Relaxed structures: F-43m ZnSe(110) on Fm-3m PbSe(100)

5 cells of ZnSe(110) on 6 of PbSe(100), with [1-11] along [01-3]; the film is strained by +3.3% and −2.6% in the plane and −0.7% along its normal. The learned potential PET-MAD placed the film on the substrate, for up to three pairs of terminations. DFT then relaxed up to 6 Å on each side of the interface, with the rest of the substrate held and the rest of the film rigid, and the same atoms of each slab alone.

The strained slab of F-43m ZnSe(110) alone (50 Se and 50 Zn atoms), relaxed in r2SCAN+rVV10:
100
Lattice="4.3452 8.6904 0 -8.6904 8.6904 0 0 0 32" pbc="T T F"
Se 0.569 1.901 6.943
Se -2.037 7.115 6.945
Se 1.438 8.854 6.944
Se -4.646 12.329 6.946
Se -1.169 14.067 6.944
Zn -3.253 5.198 7.596
Zn 0.223 6.937 7.595
Zn 3.7 8.674 7.595
Zn -5.86 10.412 7.596
Zn -2.384 12.152 7.598
Zn -0.015 3.078 8.986
Zn -6.097 6.554 8.985
Zn -2.621 8.293 8.986
Zn 0.854 10.031 8.986
Zn -5.23 13.507 8.987
Se -2.418 3.536 9.093
Se 1.058 5.274 9.091
Se -5.024 8.75 9.092
Se -1.55 10.489 9.092
Se -4.155 15.701 9.091
Se 0.614 1.819 11.032
Se -1.992 7.033 11.032
Se 1.484 8.772 11.031
Se -4.6 12.247 11.031
Se -1.122 13.986 11.031
Zn -3.064 4.84 11.076
Zn 0.411 6.577 11.076
Zn 3.887 8.315 11.076
Zn -5.673 10.052 11.076
Zn -2.196 11.791 11.077
Zn -0.017 3.088 13.028
Se -2.415 3.538 13.028
Se 1.061 5.276 13.028
Zn -6.1 6.564 13.028
Zn -2.624 8.302 13.028
Se -5.022 8.752 13.028
Zn 0.852 10.04 13.028
Se -1.546 10.491 13.028
Zn -5.231 13.516 13.028
Se -4.153 15.705 13.028
Se 0.626 1.8 15.01
Zn -3.059 4.826 15.01
Zn 0.418 6.564 15.01
Se -1.981 7.014 15.01
Zn 3.894 8.302 15.01
Se 1.495 8.752 15.01
Zn -5.666 10.04 15.01
Zn -2.19 11.778 15.01
Se -4.588 12.229 15.01
Se -1.112 13.967 15.01
Zn -0.017 3.088 16.991
Se -2.415 3.538 16.991
Se 1.061 5.276 16.991
Zn -6.1 6.564 16.991
Zn -2.624 8.302 16.991
Se -5.022 8.752 16.991
Zn 0.852 10.04 16.991
Se -1.546 10.491 16.991
Zn -5.231 13.516 16.991
Se -4.153 15.705 16.991
Se 0.626 1.8 18.973
Zn -3.059 4.826 18.973
Zn 0.418 6.564 18.973
Se -1.981 7.014 18.973
Zn 3.894 8.302 18.973
Se 1.495 8.752 18.973
Zn -5.666 10.04 18.973
Zn -2.19 11.778 18.973
Se -4.588 12.229 18.973
Se -1.112 13.967 18.973
Zn -0.022 3.097 20.925
Zn -6.105 6.573 20.925
Zn -2.629 8.312 20.925
Zn 0.847 10.05 20.925
Zn -5.236 13.526 20.925
Se -2.425 3.554 20.969
Se 1.051 5.292 20.969
Se -5.032 8.768 20.969
Se -1.556 10.507 20.969
Se -4.163 15.721 20.969
Se 0.625 1.794 22.91
Se -1.982 7.009 22.91
Se 1.494 8.747 22.91
Se -4.59 12.223 22.91
Se -1.113 13.961 22.91
Zn -3.055 4.813 23.015
Zn 0.421 6.551 23.015
Zn 3.897 8.289 23.015
Zn -5.662 10.027 23.015
Zn -2.186 11.765 23.015
Zn -0.209 3.456 24.406
Zn -6.292 6.932 24.406
Zn -2.816 8.67 24.406
Zn 0.66 10.408 24.406
Zn -5.423 13.884 24.406
Se -2.471 3.636 25.057
Se 1.005 5.374 25.057
Se -5.078 8.85 25.057
Se -1.602 10.588 25.057
Se -4.209 15.803 25.057
